Relaxed surfaces of NaCrAsO5 (C2/c)

Miller indices refer to the conventional cell with roughly a = 6.8 Å, b = 8.8 Å, c = 7.1 Å, beta = 114.4°. A slab's termination, or an adsorbate's site, needn't be the most stable one. Unless it was free, the lattice is the bulk crystal's, which may come from another functional.

A (11-2) slab (6 As, 6 Cr, 6 Na and 30 O atoms, net moment 12 μB), relaxed in RPBE:
48
Lattice="5.6122 0 0 0.9427 10.6912 0 0 0 25.7859" pbc="T T F"
O 0.751 6.972 7.161
O 0.432 0.13 8.322
As 6.014 7.121 8.749
Na 2.664 1.884 9.043
O 4.399 6.491 9.224
O 4.365 3.736 9.344
O 1.652 4.06 9.285
O 5.552 8.784 9.316
Cr 6.406 10.352 9.733
Cr 3.112 5.233 9.762
O 1.667 6.724 9.896
As 5.858 3.481 10.194
Na 3.487 8.383 10.295
O 0.607 1.841 10.386
O 3.822 0.285 10.539
O 1.885 9.908 10.953
O 3.224 5.213 11.468
O 5.82 4.242 11.751
O 3.478 2.567 12.148
As 3.801 0.89 12.196
Na 1.393 6.254 12.465
O 3.076 8.103 12.71
O 5.841 8.443 12.719
Cr 4.161 4.331 12.893
Cr 1.827 9.676 12.893
O 2.481 0.218 13.067
O 5.246 0.558 13.076
Na 1.317 2.407 13.321
O 4.845 6.094 13.638
As 4.522 7.771 13.59
O 2.502 4.419 14.035
O 5.099 3.448 14.318
O 1.768 9.444 14.833
O 4.501 8.376 15.247
O 2.103 6.82 15.4
Na 4.836 0.278 15.491
As 2.465 5.18 15.591
O 1.044 1.937 15.889
Cr 5.211 3.428 16.024
Cr 2.86 9 16.052
O 3.958 4.925 16.442
O 1.058 4.601 16.501
O 3.713 10.568 16.47
O 3.924 2.17 16.562
Na 5.659 6.777 16.742
As 2.309 1.54 17.037
O 2.278 8.531 17.464
O 1.959 1.689 18.625

A (11-2) slab with C added as an adsorbate (6 As, 1 C, 6 Cr, 6 Na and 30 O atoms, net moment 10 μB), relaxed in RPBE with the first 33 atoms held:
49
Lattice="5.6122 0 0 0.9427 10.6912 0 0 0 25.7859" pbc="T T F"
O 0.751 6.972 5.911
O 0.432 0.13 7.072
As 6.014 7.121 7.499
Na 2.664 1.884 7.793
O 1.652 4.06 8.035
O 4.399 6.491 7.974
O 4.365 3.736 8.094
O 5.552 8.784 8.066
Cr 3.112 5.233 8.512
Cr 6.406 10.352 8.483
O 1.667 6.724 8.646
As 5.858 3.481 8.944
Na 3.487 8.383 9.045
O 0.607 1.841 9.136
O 3.822 0.285 9.289
O 1.885 9.908 9.703
O 3.224 5.213 10.218
O 5.82 4.242 10.501
As 3.801 0.89 10.946
O 3.478 2.567 10.898
Na 1.393 6.254 11.215
O 3.076 8.103 11.46
O 5.841 8.443 11.469
Cr 4.161 4.331 11.643
Cr 1.827 9.676 11.643
O 2.481 0.218 11.817
O 5.246 0.558 11.826
Na 1.317 2.407 12.071
As 4.522 7.771 12.34
O 4.845 6.094 12.388
O 2.502 4.419 12.785
O 5.099 3.448 13.068
O 1.768 9.444 13.583
O 4.443 8.334 13.935
O 2.285 6.836 14.223
As 2.617 5.17 14.338
Cr 4.913 2.905 14.686
Na 5.235 10.411 14.783
Cr 2.321 8.627 14.938
O 0.308 1.388 15.024
O 3.214 1.996 15.041
O 3.989 4.735 15.23
Na 5.235 6.724 15.542
O 1.203 4.873 15.577
C 0.712 3.642 15.705
O 1.047 8.439 15.929
O 3.366 9.427 15.861
As 1.742 2.025 16.076
O 1.922 1.259 17.511

A (11-2) slab with C added as an adsorbate (6 As, 1 C, 6 Cr, 6 Na and 30 O atoms, net moment 12 μB), relaxed in RPBE with the first 33 atoms held:
49
Lattice="5.6122 0 0 0.9427 10.6912 0 0 0 25.7859" pbc="T T F"
O 0.751 6.972 5.911
O 0.432 0.13 7.072
As 6.014 7.121 7.499
Na 2.664 1.884 7.793
O 1.652 4.06 8.035
O 4.399 6.491 7.974
O 4.365 3.736 8.094
O 5.552 8.784 8.066
Cr 3.112 5.233 8.512
Cr 6.406 10.352 8.483
O 1.667 6.724 8.646
As 5.858 3.481 8.944
Na 3.487 8.383 9.045
O 0.607 1.841 9.136
O 3.822 0.285 9.289
O 1.885 9.908 9.703
O 3.224 5.213 10.218
O 5.82 4.242 10.501
As 3.801 0.89 10.946
O 3.478 2.567 10.898
Na 1.393 6.254 11.215
O 3.076 8.103 11.46
O 5.841 8.443 11.469
Cr 4.161 4.331 11.643
Cr 1.827 9.676 11.643
O 2.481 0.218 11.817
O 5.246 0.558 11.826
Na 1.317 2.407 12.071
As 4.522 7.771 12.34
O 4.845 6.094 12.388
O 2.502 4.419 12.785
O 5.099 3.448 13.068
O 1.768 9.444 13.583
O 4.497 8.392 13.99
Na 4.818 0.318 14.199
O 2.098 6.807 14.163
As 2.471 5.172 14.348
O 1.042 1.94 14.712
Cr 5.23 3.415 14.771
Cr 2.876 9.042 14.803
O 3.967 4.924 15.194
O 3.718 10.596 15.219
O 1.084 4.582 15.293
O 3.965 2.206 15.385
Na 5.638 6.762 15.423
As 2.303 1.565 15.912
O 2.311 8.565 16.229
C 5.082 7.435 18.084
O 4.874 7.721 19.164

A (11-2) slab (6 As, 6 Cr, 6 Na and 30 O atoms, net moment 10 μB), relaxed in RPBE with the first 33 atoms held:
48
Lattice="5.6122 0 0 0.9427 10.6912 0 0 0 25.7859" pbc="T T F"
O 0.751 6.972 5.911
O 0.432 0.13 7.072
As 6.014 7.121 7.499
Na 2.664 1.884 7.793
O 1.652 4.06 8.035
O 4.399 6.491 7.974
O 4.365 3.736 8.094
O 5.552 8.784 8.066
Cr 3.112 5.233 8.512
Cr 6.406 10.352 8.483
O 1.667 6.724 8.646
As 5.858 3.481 8.944
Na 3.487 8.383 9.045
O 0.607 1.841 9.136
O 3.822 0.285 9.289
O 1.885 9.908 9.703
O 3.224 5.213 10.218
O 5.82 4.242 10.501
As 3.801 0.89 10.946
O 3.478 2.567 10.898
Na 1.393 6.254 11.215
O 3.076 8.103 11.46
O 5.841 8.443 11.469
Cr 4.161 4.331 11.643
Cr 1.827 9.676 11.643
O 2.481 0.218 11.817
O 5.246 0.558 11.826
Na 1.317 2.407 12.071
As 4.522 7.771 12.34
O 4.845 6.094 12.388
O 2.502 4.419 12.785
O 5.099 3.448 13.068
O 1.768 9.444 13.583
O 4.462 8.36 13.896
O 2.178 6.761 14.25
As 2.287 5.023 14.383
Cr 4.778 3.21 14.72
O 3.218 2.272 14.777
Cr 2.055 8.455 14.934
Na 4.866 10.405 15.09
O 0.855 4.622 15.179
O 3.757 4.757 15.324
Na 4.993 6.704 15.46
O 5.73 2.112 15.567
O 6.347 8.487 15.875
O 3.218 8.819 15.978
As 2.155 2.252 16.415
O 2.467 0.692 16.846

A (11-2) slab with H added as an adsorbate (6 As, 6 Cr, 1 H, 6 Na and 30 O atoms, net moment 13 μB), relaxed in RPBE with the first 33 atoms held:
49
Lattice="5.6122 0 0 0.9427 10.6912 0 0 0 25.7859" pbc="T T F"
O 0.751 6.972 5.911
O 0.432 0.13 7.072
As 6.014 7.121 7.499
Na 2.664 1.884 7.793
O 1.652 4.06 8.035
O 4.399 6.491 7.974
O 4.365 3.736 8.094
O 5.552 8.784 8.066
Cr 3.112 5.233 8.512
Cr 6.406 10.352 8.483
O 1.667 6.724 8.646
As 5.858 3.481 8.944
Na 3.487 8.383 9.045
O 0.607 1.841 9.136
O 3.822 0.285 9.289
O 1.885 9.908 9.703
O 3.224 5.213 10.218
O 5.82 4.242 10.501
As 3.801 0.89 10.946
O 3.478 2.567 10.898
Na 1.393 6.254 11.215
O 3.076 8.103 11.46
O 5.841 8.443 11.469
Cr 4.161 4.331 11.643
Cr 1.827 9.676 11.643
O 2.481 0.218 11.817
O 5.246 0.558 11.826
Na 1.317 2.407 12.071
As 4.522 7.771 12.34
O 4.845 6.094 12.388
O 2.502 4.419 12.785
O 5.099 3.448 13.068
O 1.768 9.444 13.583
O 1.967 6.741 14.034
O 4.388 8.322 14.034
Na 4.608 0.197 14.324
As 2.429 5.063 14.356
Cr 2.565 8.368 14.642
Cr 5.091 3.397 14.83
O 3.442 2.296 14.901
O 0.658 1.829 15.135
O 3.907 5.014 15.229
O 1.054 4.566 15.269
Na 5.554 6.681 15.627
O 2.65 0.073 15.986
As 2.181 1.844 16.027
O 2.168 8.367 16.213
H 3.21 10.327 16.769
O 2.153 2.435 17.554

A (11-2) slab with H added as an adsorbate (6 As, 6 Cr, 1 H, 6 Na and 30 O atoms, net moment 11 μB), relaxed in RPBE with the first 33 atoms held:
49
Lattice="5.6122 0 0 0.9427 10.6912 0 0 0 25.7859" pbc="T T F"
O 0.751 6.972 5.911
O 0.432 0.13 7.072
As 6.014 7.121 7.499
Na 2.664 1.884 7.793
O 1.652 4.06 8.035
O 4.399 6.491 7.974
O 4.365 3.736 8.094
O 5.552 8.784 8.066
Cr 3.112 5.233 8.512
Cr 6.406 10.352 8.483
O 1.667 6.724 8.646
As 5.858 3.481 8.944
Na 3.487 8.383 9.045
O 0.607 1.841 9.136
O 3.822 0.285 9.289
O 1.885 9.908 9.703
O 3.224 5.213 10.218
O 5.82 4.242 10.501
As 3.801 0.89 10.946
O 3.478 2.567 10.898
Na 1.393 6.254 11.215
O 3.076 8.103 11.46
O 5.841 8.443 11.469
Cr 4.161 4.331 11.643
Cr 1.827 9.676 11.643
O 2.481 0.218 11.817
O 5.246 0.558 11.826
Na 1.317 2.407 12.071
As 4.522 7.771 12.34
O 4.845 6.094 12.388
O 2.502 4.419 12.785
O 5.099 3.448 13.068
O 1.768 9.444 13.583
O 2.275 6.912 13.796
O 4.479 8.356 14.017
Na 5.484 10.662 14.182
As 2.251 5.164 14.332
O 0.705 1.51 14.572
Cr 2.637 8.486 14.673
Cr 4.789 3.317 14.79
O 3.456 2.048 14.994
O 3.884 4.926 15.076
Na 5.488 6.666 15.522
As 2.025 1.182 15.574
O 3.523 10.276 15.578
O 5.781 3.61 16.032
O 2.003 8.076 16.106
H 1.16 2.438 17.205
O 1.764 1.662 17.256

A (11-2) slab (6 As, 6 Cr, 6 Na and 30 O atoms, net moment 10 μB), relaxed in RPBE with the first 33 atoms held:
48
Lattice="5.6122 0 0 0.9427 10.6912 0 0 0 25.7859" pbc="T T F"
O 0.751 6.972 5.911
O 0.432 0.13 7.072
As 6.014 7.121 7.499
Na 2.664 1.884 7.793
O 1.652 4.06 8.035
O 4.399 6.491 7.974
O 4.365 3.736 8.094
O 5.552 8.784 8.066
Cr 3.112 5.233 8.512
Cr 6.406 10.352 8.483
O 1.667 6.724 8.646
As 5.858 3.481 8.944
Na 3.487 8.383 9.045
O 0.607 1.841 9.136
O 3.822 0.285 9.289
O 1.885 9.908 9.703
O 3.224 5.213 10.218
O 5.82 4.242 10.501
As 3.801 0.89 10.946
O 3.478 2.567 10.898
Na 1.393 6.254 11.215
O 3.076 8.103 11.46
O 5.841 8.443 11.469
Cr 4.161 4.331 11.643
Cr 1.827 9.676 11.643
O 2.481 0.218 11.817
O 5.246 0.558 11.826
Na 1.317 2.407 12.071
As 4.522 7.771 12.34
O 4.845 6.094 12.388
O 2.502 4.419 12.785
O 5.099 3.448 13.068
O 1.768 9.444 13.583
O 2.273 6.946 13.785
O 4.52 8.343 14.008
Na 4.596 0.064 14.177
As 2.146 5.258 14.278
O 0.88 1.356 14.604
Cr 4.604 3.457 14.732
Cr 2.718 8.614 14.707
O 3.523 2.172 15.009
O 3.836 4.996 15.096
O 3.655 10.192 15.474
Na 5.523 6.92 15.724
As 2.009 1.075 15.808
O 5.782 3.532 15.782
O 2.069 8.121 16.112
O 1.964 1.532 17.376

A (110) slab (6 As, 6 Cr, 6 Na and 30 O atoms, net moment 12 μB), relaxed in r2SCAN:
48
Lattice="5.4568 0 0 -1.7037 6.7001 0 0 0 30.9523" pbc="T T F"
O 1.918 1.117 7.745
Na 0.96 5.765 8.655
O 0.36 3.307 8.824
As 1.706 2.237 8.914
O 2.955 3.366 9.143
O -1.13 5.532 9.87
Cr 4.509 3.418 10.239
O 1.541 1.278 10.39
O 4.507 1.485 10.373
Cr 0.097 0.174 10.704
O 2.071 5.939 11.085
O 0.502 3.7 11.608
O 3.315 3.559 11.881
As 1.922 4.518 11.999
Na 2.87 1.196 12.174
O -1.033 6.601 12.423
O 1.665 5.002 13.607
Na -0.545 3.891 13.747
O 4.373 1.438 13.907
As 0.317 0.502 13.987
O 1.599 1.545 14.275
O -1.448 5.865 14.998
O 3.126 3.365 15.245
Cr 3.158 1.595 15.476
Cr 2.306 4.945 15.476
O 1.487 6.524 15.708
O 0.604 4.024 15.955
O 4.717 1.644 16.677
O 1.943 1.751 17.045
As 0.543 2.688 16.965
Na -0.299 5.998 17.206
O 2.948 4.887 17.345
O 0.189 3.288 18.529
Na 3.446 1.993 18.778
As 2.691 5.371 18.953
O 1.298 6.331 19.071
O -1.346 6.189 19.344
O 2.542 3.95 19.867
Cr 0.762 3.016 20.248
O 1.81 1.704 20.579
O 4.775 1.911 20.562
Cr 0.104 6.471 20.713
O 0.286 4.357 21.083
O 1.658 6.523 21.81
As 4.611 0.952 22.038
O -1.204 6.583 22.128
Na 3.653 4.124 22.298
O 4.399 2.073 23.207

A (11-2) slab (8 As, 8 Cr, 8 Na and 40 O atoms, net moment 16 μB), relaxed in r2SCAN:
64
Lattice="5.4568 0 0 0.8597 10.4202 0 0 0 28.7227" pbc="T T F"
O 0.795 6.771 7.169
O 0.498 0.184 8.278
As 5.861 6.976 8.716
Na 2.579 1.771 8.992
O 1.578 3.875 9.245
O 4.306 6.29 9.179
O 5.427 8.595 9.234
O 4.215 3.557 9.307
Cr 3.003 5.08 9.685
Cr 6.235 10.209 9.693
O 1.622 6.525 9.852
As 5.672 3.32 10.14
Na 3.414 8.173 10.215
O 0.551 1.685 10.369
O 3.701 0.257 10.473
O 1.825 9.602 10.842
O 3.127 5.057 11.361
O 5.667 4.056 11.662
O 3.333 2.48 12.038
As 3.674 0.835 12.108
Na 1.289 6.077 12.239
O 2.89 7.823 12.502
O 5.592 8.221 12.459
Cr 4.034 4.169 12.79
Cr 1.705 9.366 12.799
O 2.39 0.159 12.96
O 5.091 0.522 12.957
Na 1.232 2.288 13.237
As 4.322 7.565 13.372
O 4.674 5.918 13.477
O 2.332 4.345 13.796
O 4.926 3.378 14.169
O 1.647 9.176 14.554
O 4.242 8.209 14.926
O 1.899 6.636 15.246
As 2.251 4.99 15.351
Na 5.342 10.266 15.485
O 0.623 1.613 15.766
O 3.324 1.975 15.763
Cr 4.869 3.188 15.924
Cr 2.54 8.385 15.933
O 3.683 4.732 16.22
O 0.982 4.334 16.263
Na 5.284 6.477 16.484
As 2.04 1.299 16.615
O 3.24 10.074 16.685
O 0.906 8.499 17.061
O 3.447 7.497 17.362
O 4.748 2.952 17.881
O 2.013 1.877 18.249
O 5.163 0.449 18.354
Na 3.159 4.381 18.508
As 0.902 9.234 18.583
O 4.951 6.029 18.87
Cr 0.338 2.345 19.03
Cr 3.571 7.475 19.038
O 2.359 8.998 19.416
O 1.147 3.959 19.489
O 2.268 6.265 19.544
O 4.995 8.679 19.477
Na 3.135 0.363 19.731
As 0.713 5.579 20.007
O 5.216 1.95 20.445
O 5.778 5.783 21.553

A (11-1) slab (6 As, 6 Cr, 6 Na and 30 O atoms, net moment 12 μB), relaxed in r2SCAN with the first 22 atoms held:
48
Lattice="5.4568 0 0 2.3064 7.0037 0 0 0 29.6298" pbc="T T F"
Cr 4.01 2.273 11.792
Na 6.787 4.198 12.155
O 4.797 0.972 12.73
O 2.327 1.99 12.795
O 4.667 3.497 13.191
O 2.912 5.679 13.185
O 5.616 5.984 13.381
As 4.319 5.011 13.851
Cr 7.168 6.912 14.164
As 2.254 1.809 14.478
O 0.957 0.837 14.948
O 3.661 1.141 15.144
O 1.907 3.324 15.138
O 4.247 4.83 15.534
O 7.233 5.848 15.599
Na 5.244 2.622 16.174
Cr 2.563 4.547 16.537
Na 5.34 6.472 16.9
O 3.351 3.245 17.475
O 6.337 4.264 17.54
O 4.616 0.949 17.93
O 3.22 5.77 17.936
Na 2.829 1.918 7.584
O 5.924 6.846 7.925
O 0.649 1.491 8.306
O 4.285 3.601 8.511
O 1.652 3.93 8.654
As 5.756 2.903 9.055
As 5.911 6.665 9.54
Cr 3.093 4.645 9.606
O 4.469 5.822 10.039
O 7.268 5.966 10.321
O 3.334 1.146 10.372
O 5.642 2.732 10.761
O 3.105 3.689 10.969
Na 1.15 0.506 11.283
O 1.864 1.254 18.231
As 0.561 0.272 18.559
Cr 3.383 2.237 18.958
As 6.252 4.044 19.2
O 4.961 3.123 19.745
O 2.216 3.534 19.933
O 5.798 5.581 19.882
O 2.753 6.982 20.273
O 3.414 1.237 20.68
Na 3.754 4.866 20.877
Cr 6.525 6.843 20.985
O 6.621 6.268 22.451

A (20-1) slab (8 As, 8 Cr, 8 Na and 40 O atoms, net moment 16 μB), relaxed in r2SCAN with the first 24 atoms held:
64
Lattice="7.6797 0 0 -2.7744 7.161 0 0 0 28.225" pbc="T T F"
O -1.456 4.06 11.885
O 4.487 6.765 12.1
Cr 0.16 5.151 12.228
O 3.513 3.537 12.356
O 1.777 6.241 12.571
Na 3.283 1.187 13.052
As 5.037 3.746 13.052
O -0.836 6.384 13.052
O 0.861 1.608 13.534
O 5.391 2.25 13.749
Cr -2.346 6.868 13.877
O 0.37 4.325 14.005
O 4.901 4.966 14.22
O 6.598 0.19 14.701
As 0.725 2.828 14.701
Na 2.479 5.388 14.701
O 3.985 0.333 15.183
O 2.249 3.038 15.397
Cr 5.601 1.424 15.526
O -1.5 6.97 15.654
O -0.461 2.514 15.869
As 2.798 0.019 16.35
O 4.605 2.657 16.35
Na -1.73 4.62 16.35
O 0.332 2.318 6.659
O 5.699 1.037 7.646
Na 1.914 5.586 8.13
As 0.489 2.31 8.26
O 3.61 0.454 8.692
O 1.717 3.343 8.818
O 0.883 0.613 8.907
Cr 5.172 1.61 9.023
O -0.86 2.66 9.265
O 4.239 2.982 9.375
As 2.356 0.373 9.799
Na 5.597 4.699 9.765
O 3.119 5.354 10.173
O -0.358 5.978 10.402
Cr 2.647 3.445 10.552
O 5.456 0.838 10.678
O 2.346 1.551 10.985
O 1.07 3.897 11.36
As 2.988 6.493 11.421
Na -0.234 2.005 11.52
O 3.548 5.014 16.876
O 0.385 5.646 16.984
Cr 3.094 3.105 17.226
O 5.853 0.575 17.307
O 2.666 1.164 17.584
As 3.391 6.244 18.012
Na 0.132 1.71 18.062
O 1.571 3.493 18.166
O -1.064 3.912 18.477
Cr 0.613 4.893 18.67
O 4.914 6.513 18.77
O 3.959 3.138 18.97
O 2.2 5.938 19.154
As 5.514 3.269 19.613
Na 3.946 0.805 19.715
O -0.238 6.118 19.916
O 6.016 1.822 20.187
Cr -1.874 6.17 20.344
O 5.357 4.501 20.831
O 0.492 0.06 21.417

A (112) slab (10 As, 10 Cr, 10 Na and 50 O atoms, net moment 20 μB), relaxed in r2SCAN:
80
Lattice="5.4568 0 0 1.1897 14.2363 0 0 0 26.9496" pbc="T T F"
O 1.082 0.924 7.517
O 3.84 2.044 7.489
O 1.759 11.461 7.599
O 3.593 8.092 7.756
As 5.349 1.88 8.076
O 0.516 3.598 8.104
Na 5.606 9.057 8.324
Na 2.722 0.791 9.035
O 3.022 5.609 8.997
Cr 1.482 4.598 9.125
As 3.176 7.345 9.149
Cr 2.16 11.773 9.079
O 3.745 10.97 9.625
O 2.066 13.309 9.646
O 5.051 1.453 9.799
O 1.689 7.931 9.772
O 0.478 5.508 10.098
O 0.939 10.836 10.11
O 2.257 3.312 10.18
O 4.341 7.73 10.341
O 4.976 13.231 10.643
As 4.946 11.562 10.711
Na 4.119 4.489 10.942
Cr 5.436 0.153 11.081
Cr 5.995 7.109 11.196
O 1.691 1.006 11.455
Na 2.53 9.637 11.55
As 1.742 2.672 11.682
O 2.153 6.303 12.122
O 6.077 8.592 12.138
O 0.304 3.377 12.186
O 4.512 10.927 12.193
O 1.821 12.863 12.272
O 4.531 0.902 12.356
O 4.863 6.149 12.511
O 2.975 3.191 12.701
Na 3.947 13.866 13.026
As 3.427 6.804 13.127
O 3.514 8.485 13.277
Cr 4.605 2.403 13.475
Cr 5.2 9.521 13.475
O 1.428 10.557 13.673
As 1.516 12.238 13.822
Na 0.995 5.176 13.923
O 0.778 1.615 14.248
O 5.536 12.893 14.439
O 4.679 3.903 14.594
O 3.122 6.179 14.677
O 3.449 1.429 14.764
O 5.887 8.115 14.757
O 4.322 10.45 14.812
O 2.789 12.738 14.828
As 2.011 2.133 15.267
Na 2.413 9.405 15.399
O 2.062 3.8 15.495
Cr 4.404 11.933 15.754
Cr 3.774 4.652 15.869
Na 5.091 0.316 16.007
As 5.453 7.48 16.238
O 5.423 5.811 16.306
O 6.058 11.312 16.609
O 1.496 1.494 16.769
O 4.004 8.206 16.84
O 4.465 13.534 16.851
O 4.159 3.353 17.151
O 3.254 11.111 17.177
O 2.877 5.733 17.304
O 1.198 8.071 17.325
Cr 2.272 0.208 17.825
As 1.767 11.697 17.801
Na 1.031 4.014 17.915
Cr 2.782 7.269 17.871
O 1.921 13.433 17.953
Na 4.793 9.985 18.625
O 3.237 1.208 18.846
As 3.861 2.926 18.873
O 1.349 10.95 19.193
O 2.671 3.881 19.433
O 3.184 7.581 19.351
O 5.37 2.762 19.461

A (010) slab (12 As, 12 Cr, 12 Na and 60 O atoms, net moment 24 μB), relaxed in r2SCAN with the first 38 atoms held:
96
Lattice="6.9133 0 0 -1.5343 12.0882 0 0 0 27.8399" pbc="T T F"
O 0.285 1.867 11.75
O 5.861 4.177 11.75
O 2.974 7.911 11.75
O 1.637 10.221 11.75
O 5.185 0 11.859
O 0.961 6.044 11.859
Cr 0 0 12.313
Cr 3.457 0 12.313
Cr -0.767 6.044 12.313
Cr 2.689 6.044 12.313
O 1.728 0 12.767
O 4.418 6.044 12.767
O 3.742 1.867 12.876
O 2.405 4.177 12.876
O -0.482 7.911 12.876
O 5.094 10.221 12.876
Na -0.384 3.022 13.819
Na 2.306 9.066 13.819
As 3.073 3.022 13.91
As -1.151 9.066 13.91
O 6.446 0.644 14.126
O -0.3 5.4 14.126
O 2.222 6.688 14.126
O 2.389 11.444 14.126
O 1.812 2.378 14.84
O 4.334 3.666 14.84
O 4.501 8.422 14.84
O 0.11 9.71 14.84
Na 1.728 0 15.147
As 5.185 0 15.056
As 0.961 6.044 15.056
Na 4.418 6.044 15.147
O 4.516 1.155 16.09
O 1.63 4.889 16.09
O 0.293 7.199 16.09
O 4.319 10.933 16.09
O -0.384 3.022 16.199
O 2.306 9.066 16.199
O 4.707 1.846 6.987
O 0.483 7.89 6.987
O 0.028 3.415 7.269
O 2.717 9.459 7.269
Cr 5.197 3.079 7.84
Cr 0.973 9.123 7.84
O 2.914 3.429 7.972
O 5.604 9.473 7.972
Cr 1.377 2.917 8.201
Cr 4.067 8.961 8.201
O 1.087 1.161 8.523
O 5.193 4.93 8.522
O 3.777 7.205 8.523
O 0.969 10.974 8.522
Na 5.152 0.05 9.463
Na 0.928 6.094 9.463
As 4.461 6.016 9.551
As 0.237 12.06 9.551
O 5.386 2.429 9.667
O 1.162 8.473 9.667
O 0.95 3.672 9.848
O 3.64 9.716 9.848
O 3.165 5.401 10.439
O -1.058 11.445 10.439
O 2.999 0.693 10.463
O 5.688 6.737 10.463
As -0.36 3.03 10.757
As 2.329 9.074 10.757
Na 3.199 3.063 10.851
Na -1.025 9.107 10.851
Cr 1.338 3.128 16.643
Cr 4.027 9.172 16.643
Cr 4.767 3.054 16.684
Cr 0.543 9.098 16.684
O 3.004 2.92 17.125
O 4.868 4.958 17.14
O 5.694 8.964 17.125
O 0.644 11.002 17.14
O 0.765 1.22 17.786
O 3.455 7.264 17.786
O 0.806 3.708 18.392
Na 0.795 5.954 18.431
O 3.495 9.752 18.392
Na 3.485 11.998 18.431
O 5.25 2.397 18.513
As 4.351 5.803 18.546
O 1.026 8.441 18.513
As 0.128 11.847 18.546
As -0.035 2.357 19.002
As 2.655 8.401 19.002
O 2.966 0.435 19.286
O 3.143 5.029 19.339
O 5.656 6.479 19.286
O -1.081 11.074 19.339
Na 3.053 2.748 19.705
Na 5.743 8.793 19.705
O 0.316 1.985 20.529
O 3.006 8.029 20.529

A (100) slab (8 As, 8 Cr, 8 Na and 40 O atoms, net moment 16 μB), relaxed in r2SCAN:
64
Lattice="6.9133 0 0 0 8.68 0 0 0 26.1959" pbc="T T F"
O 4.425 3.684 7.386
O 0.968 4.996 7.386
O 6.535 1.867 8.031
O 3.078 6.813 8.031
Na 1.905 2.939 8.171
Na 5.361 5.741 8.171
O 1.806 0.449 8.363
O 5.263 8.23 8.363
As 5.142 2.757 8.529
As 1.685 5.923 8.529
Cr 0.044 0.16 8.708
Cr 3.501 8.519 8.708
O 3.991 1.693 9.216
O 0.535 6.987 9.216
O 5.804 3.787 9.727
O 2.348 4.893 9.727
O 6.693 0.522 10.481
O 3.236 8.158 10.481
O 1.629 2.536 10.872
O 5.086 6.144 10.872
Cr 2.089 4.343 11.511
Cr 5.546 4.337 11.511
Na 3.839 1.521 11.61
As 0.413 1.646 11.621
O 3.82 3.877 11.618
O 0.363 4.803 11.618
As 3.869 7.034 11.621
Na 0.383 7.159 11.61
O 6.009 2.523 12.203
O 2.553 6.157 12.203
O 1.094 0.626 12.766
O 4.551 8.054 12.766
O 1.785 3.714 13.43
O 5.242 4.966 13.43
O 3.783 1.817 13.993
O 0.326 6.863 13.993
O 5.972 0.463 14.578
As 2.466 2.694 14.574
Na 5.953 2.819 14.586
Na 2.496 5.861 14.586
As 5.923 5.986 14.574
O 2.516 8.217 14.578
Cr 4.246 0.003 14.685
Cr 0.79 8.677 14.685
O 1.25 1.804 15.324
O 4.707 6.876 15.324
O 3.1 3.818 15.715
O 6.556 4.862 15.715
O 3.988 0.553 16.469
O 0.531 8.127 16.469
O 5.801 2.647 16.98
O 2.344 6.033 16.98
Cr 2.835 4.18 17.488
Cr 6.292 4.5 17.488
As 4.651 1.583 17.667
As 1.194 7.097 17.667
O 1.073 3.89 17.833
O 4.529 4.789 17.833
Na 0.974 1.401 18.025
Na 4.431 7.279 18.025
O 3.258 2.473 18.165
O 6.714 6.207 18.165
O 5.368 0.656 18.81
O 1.911 8.024 18.81

A (111) slab (8 As, 8 Cr, 8 Na and 40 O atoms, net moment 16 μB), relaxed in r2SCAN with the first 27 atoms held:
64
Lattice="5.4568 0 0 -0.257 9.803 0 0 0 29.2107" pbc="T T F"
O 2.147 6.388 12.055
As 1.756 2.716 12.432
O 4.851 6.274 12.399
O 3.516 8.761 12.633
Cr 0 0 12.655
O 1.684 1.042 12.678
O 0.349 3.529 12.912
As 3.444 7.087 12.879
O 3.053 3.415 13.255
O 4.67 1.234 13.68
Na 0.977 5.648 14.091
O 0.4 8.755 14.19
Cr 4.605 2.89 14.35
O 3.097 6.827 14.511
Na 2.777 0.131 14.61
O 4.54 4.545 15.021
O 0.7 2.364 15.445
O 3.404 2.25 15.789
As 0.052 8.496 15.822
O 2.07 4.737 16.023
Cr 3.753 5.779 16.045
O -0.02 6.821 16.068
As 1.997 3.063 16.269
O 4.102 9.308 16.302
O 1.349 9.195 16.645
O 2.966 7.013 17.07
Na 4.987 1.625 17.481
O 3.597 7.01 7.384
Na -0.039 8.47 7.836
O 4.16 0.511 8.564
As 3.171 6.654 8.913
O 0.248 2.81 8.955
O 1.365 0.294 9.144
O 2.945 4.924 9.171
As 5.421 1.094 9.435
O 1.674 7.346 9.416
Cr 1.379 4.028 9.535
O 4.325 7.32 9.992
O 0.419 5.17 10.259
Na 2.707 9.554 10.486
O 2.191 3.014 10.819
Cr 0.567 6.962 10.937
O 4.939 1.147 11.114
Na 4.144 4.218 11.307
O 0.514 8.58 11.603
O 4.454 4.768 17.62
Cr 2.904 8.648 17.768
O 1.624 2.841 17.922
Na 1.037 6.058 17.974
O 3.255 0.487 18.526
O 4.514 8.082 18.762
As 4.094 4.419 19.209
O 1.74 8.02 19.223
Cr 2.273 1.741 19.295
O 0.709 0.665 19.361
O 3.99 2.776 19.441
O 2.669 5.233 19.749
As 0.28 8.804 19.715
O -0.087 5.109 20.113
O 1.649 2.813 20.757
Cr 1.451 4.454 20.931
Na 3.338 7.419 20.891
O -0.059 8.449 21.282
O 1.695 5.087 22.341
